Relaxed structures: Fm-3m SrTe(100) on R-3m Ba3As2O8(01-12)

6 cells of SrTe(100) on 3 of Ba3As2O8(01-12), with [011] along [20-2-1]; the film is strained by +3.4% and −2.6% in the plane and +0.1% along its normal. The learned potential PET-MAD placed the film on the substrate, for up to three pairs of terminations. DFT then relaxed up to 6 Å on each side of the interface, with the rest of the substrate held and the rest of the film rigid, and the same atoms of each slab alone.

The interface (24 As, 36 Ba, 96 O, 36 Sr and 36 Te atoms), relaxed in r2SCAN+rVV10:
228
Lattice="5.7519 7.8091 0 -11.5038 7.8091 0 0 0 50.4" pbc="T T F"
O -5.755 6.041 6.659
O -0.003 6.041 6.659
O -5.755 13.851 6.659
Ba -2.878 5.348 7.177
Ba 2.874 5.348 7.177
Ba -2.878 13.157 7.177
O -0.009 1.013 7.44
O -5.761 8.822 7.44
O -0.009 8.822 7.44
As -5.756 7.21 7.876
As -0.004 7.21 7.876
As -5.756 15.02 7.876
O -4.305 3.78 8.74
O -1.448 3.78 8.741
O 1.447 3.78 8.74
O -7.2 11.589 8.741
O -4.305 11.589 8.74
O -1.448 11.589 8.741
O -10.097 6.942 8.853
O -7.161 6.939 8.858
O -4.345 6.942 8.853
O -1.409 6.939 8.858
O 1.406 6.942 8.853
O 4.342 6.939 8.858
Ba -8.626 9.29 8.898
Ba -2.874 9.29 8.898
Ba 2.878 9.29 8.898
As 0 3.589 9.61
As -5.752 11.398 9.61
As 0 11.398 9.61
O 0.002 2.083 10.384
O -5.75 9.892 10.384
O 0.002 9.892 10.384
Ba -2.875 5.319 10.724
Ba 2.877 5.319 10.724
Ba -2.875 13.129 10.724
O -5.754 4.791 10.828
O -0.002 4.791 10.828
O -5.754 12.6 10.828
O -8.628 8.066 11.273
O -2.876 8.066 11.273
O 2.876 8.066 11.273
Ba -5.751 7.519 11.406
Ba 0.001 7.519 11.406
Ba -5.751 15.328 11.406
O -2.875 2.972 11.764
O -8.627 10.781 11.764
O -2.875 10.781 11.764
As -8.628 9.261 12.485
As -2.876 9.261 12.485
As 2.876 9.261 12.485
O -7.24 5.877 13.19
O -4.264 5.877 13.19
O -1.488 5.877 13.19
O 1.488 5.877 13.19
O 4.264 5.877 13.19
O -4.264 13.686 13.19
Ba 0 3.573 13.324
Ba -5.752 11.382 13.324
Ba 0 11.382 13.324
O -1.488 1.268 13.457
O -10.016 9.078 13.457
O -7.24 9.078 13.457
O -4.264 9.078 13.457
O -1.488 9.078 13.457
O 1.488 9.078 13.457
As -2.876 5.693 14.162
As 2.876 5.693 14.162
As -2.876 13.502 14.162
O -2.876 4.159 14.883
O 2.876 4.159 14.883
O -2.876 11.969 14.883
Ba -5.752 7.438 15.177
Ba 0 7.438 15.177
Ba -5.752 15.247 15.177
O -8.628 6.899 15.366
O -2.876 6.899 15.366
O 2.876 6.899 15.366
O 0 2.364 15.789
O -5.752 10.173 15.789
O 0 10.173 15.789
Ba -8.628 9.634 15.979
Ba -2.876 9.634 15.979
Ba 2.876 9.634 15.979
O -5.752 5.104 16.273
O 0 5.104 16.273
O -5.752 12.913 16.273
As 0 3.571 16.994
As -5.752 11.38 16.994
As 0 11.38 16.994
O -10.116 7.995 17.698
O -7.14 7.995 17.698
O -4.364 7.995 17.698
O -1.388 7.995 17.698
O 1.388 7.995 17.698
O 4.364 7.995 17.698
Ba -2.876 5.691 17.832
Ba 2.876 5.691 17.832
Ba -2.876 13.5 17.832
O -4.364 3.387 17.966
O -1.388 3.387 17.966
O 1.388 3.387 17.966
O -7.14 11.196 17.966
O -4.364 11.196 17.966
O -1.388 11.196 17.966
As 0 0.002 18.67
As -5.752 7.811 18.67
As 0 7.811 18.67
O -5.774 6.303 19.41
O 0.034 6.282 19.367
O -5.75 14.093 19.379
Ba -8.63 9.538 19.737
Ba -2.865 9.538 19.694
Ba 2.87 9.51 19.824
O -0.022 1.185 19.893
O -5.749 9.017 19.871
O -0.003 8.988 19.896
O -2.828 4.363 20.296
O 2.92 4.492 20.337
O -2.835 12.298 20.291
Ba -5.743 3.928 20.428
Ba 0.043 3.968 20.392
Ba -5.756 11.76 20.433
O -2.883 7.072 20.598
O -8.704 7.204 20.832
O 2.883 7.198 20.949
As -2.868 5.612 21.462
As -2.874 13.472 21.526
As 2.877 5.639 21.605
O 1.449 2.328 22.113
Ba -5.609 7.729 22.191
O -4.304 10.163 22.226
O -4.313 5.439 22.321
O -1.43 5.427 22.336
Ba -0.048 7.755 22.305
O -1.514 10.121 22.252
O 1.503 10.207 22.284
Ba -5.651 15.507 22.297
O 1.409 5.437 22.421
O -7.19 5.524 22.407
O -4.299 13.2 22.396
O -7.309 9.887 22.454
O -7.203 13.22 22.5
O -1.653 1.769 22.875
As -2.919 9.736 23.156
As -8.811 9.822 23.261
O -2.982 8.092 23.372
As 2.58 9.859 23.58
Ba -0.066 3.872 23.988
O -9.219 8.35 23.98
Ba -5.662 11.652 24.018
Ba -0.099 11.731 23.959
O 1.696 8.628 24.368
O -2.923 10.707 24.545
O -8.907 10.954 24.505
O -2.974 3.393 24.602
Sr -9.483 9.239 26.472
Sr 1.069 8.052 26.743
Te -2.546 7.209 26.916
Te 4.428 8.63 26.866
Te -3.549 13.709 26.868
Sr -2.318 3.966 27.031
Te -6.278 9.944 27
Sr -2.984 10.451 27.015
Te 1.203 4.777 27.075
Sr -5.878 6.713 27.315
Te 0.212 11.245 27.254
Sr -6.96 13.234 27.34
Sr -2.427 7.315 30.293
Te 0.918 7.965 30.283
Sr 4.274 8.657 30.309
Te -9.652 9.262 30.275
Sr -3.479 13.822 30.298
Te -2.081 4.047 30.374
Sr 1.254 4.684 30.36
Te -5.857 6.661 30.45
Sr -6.359 9.915 30.401
Te -3.018 10.551 30.387
Sr 0.336 11.171 30.475
Te -6.842 13.176 30.458
Sr -2.024 4.055 33.701
Te 1.331 4.705 33.701
Sr -5.859 6.658 33.701
Te -2.504 7.309 33.701
Sr 0.851 7.959 33.701
Te 4.207 8.61 33.701
Sr -9.694 9.261 33.701
Te -6.338 9.912 33.701
Sr -2.983 10.562 33.701
Te 0.372 11.213 33.701
Sr -6.818 13.165 33.701
Te -3.462 13.816 33.701
Te -2.024 4.055 37.045
Sr 1.331 4.705 37.045
Te -5.859 6.658 37.045
Sr -2.504 7.309 37.045
Te 0.851 7.959 37.045
Sr 4.207 8.61 37.045
Te -9.694 9.261 37.045
Sr -6.338 9.912 37.045
Te -2.983 10.562 37.045
Sr 0.372 11.213 37.045
Te -6.818 13.165 37.045
Sr -3.462 13.816 37.045
Te 1.33 4.71 40.348
Te -2.504 7.314 40.348
Te 4.206 8.615 40.348
Te -6.339 9.917 40.348
Te 0.372 11.218 40.348
Te -3.463 13.821 40.348
Sr -2.018 4.058 40.392
Sr -5.853 6.661 40.392
Sr 0.858 7.963 40.392
Sr -9.687 9.264 40.392
Sr -2.977 10.566 40.392
Sr -6.811 13.169 40.392
Sr 1.33 4.707 43.601
Sr -2.504 7.31 43.601
Sr 4.206 8.612 43.601
Sr -6.339 9.913 43.601
Sr 0.372 11.215 43.601
Sr -3.463 13.818 43.601
Te -2.028 4.059 43.729
Te -5.862 6.662 43.729
Te 0.848 7.964 43.729
Te -9.697 9.265 43.729
Te -2.986 10.567 43.729
Te -6.821 13.17 43.729

The strained slab of Fm-3m SrTe(100) alone (36 Sr and 36 Te atoms), relaxed in r2SCAN+rVV10:
72
Lattice="5.7519 7.8091 0 -11.5038 7.8091 0 0 0 30.24" pbc="T T F"
Te 1.344 4.718 6.765
Te -2.49 7.321 6.765
Te 4.219 8.621 6.765
Te -6.325 9.923 6.765
Te 0.387 11.224 6.764
Te -3.449 13.829 6.765
Sr -2.008 4.064 6.893
Sr -5.842 6.667 6.892
Sr 0.868 7.968 6.893
Sr -9.678 9.27 6.893
Sr -2.968 10.572 6.893
Sr -6.801 13.174 6.892
Te -2.009 4.066 10.144
Sr 1.347 4.714 10.1
Te -5.843 6.669 10.144
Sr -2.486 7.317 10.101
Te 0.867 7.971 10.143
Sr 4.224 8.619 10.101
Te -9.678 9.272 10.145
Sr -6.321 9.92 10.101
Te -2.967 10.574 10.144
Sr 0.389 11.222 10.101
Te -6.802 13.177 10.144
Sr -3.445 13.825 10.101
Sr -2.008 4.063 13.448
Te 1.348 4.713 13.448
Sr -5.842 6.666 13.448
Te -2.487 7.316 13.448
Sr 0.868 7.967 13.448
Te 4.223 8.618 13.448
Sr -9.677 9.269 13.448
Te -6.322 9.919 13.448
Sr -2.966 10.57 13.448
Te 0.389 11.221 13.448
Sr -6.801 13.173 13.448
Te -3.446 13.824 13.448
Te -2.008 4.063 16.792
Sr 1.348 4.713 16.792
Te -5.842 6.666 16.792
Sr -2.487 7.316 16.792
Te 0.868 7.967 16.792
Sr 4.223 8.618 16.792
Te -9.677 9.269 16.792
Sr -6.322 9.919 16.792
Te -2.966 10.57 16.792
Sr 0.389 11.221 16.792
Te -6.801 13.173 16.792
Sr -3.446 13.824 16.792
Sr -2.001 4.066 20.139
Te 1.347 4.718 20.095
Sr -5.836 6.669 20.139
Te -2.488 7.322 20.095
Sr 0.875 7.971 20.139
Te 4.223 8.623 20.095
Sr -9.67 9.272 20.139
Te -6.322 9.925 20.095
Sr -2.96 10.574 20.139
Te 0.388 11.226 20.095
Sr -6.794 13.177 20.139
Te -3.446 13.829 20.095
Sr 1.347 4.715 23.348
Sr -2.487 7.318 23.348
Sr 4.223 8.62 23.348
Sr -6.322 9.921 23.348
Sr 0.388 11.223 23.348
Sr -3.446 13.826 23.348
Te -2.011 4.067 23.476
Te -5.846 6.67 23.476
Te 0.865 7.972 23.476
Te -9.68 9.273 23.476
Te -2.97 10.575 23.476
Te -6.804 13.178 23.476
